Relaxed structures from a DFT study of ZrZn2 (Fd-3m)

They can include metastable forms and reference structures, such as a clean host or a free molecule. Learned potentials proposed many of the starting structures, and made any amorphous part.

A crystal (ZrZn2), relaxed in rev-vdW-DF2:
{"group": "Fd-3m", "origin": 2, "cell": {"a": 7.351}, "sites": [["Zn", "16c", 0, 0, 0], ["Zr", "8b", 0.125, 0.125, 0.625]]}

A crystal (ZrZn2, net moment 1.6 μB), relaxed in rev-vdW-DF2:
{"group": "Fd-3m", "origin": 2, "cell": {"a": 7.356}, "sites": [["Zn", "16c", 0, 0, 0], ["Zr", "8b", 0.125, 0.125, 0.625]]}
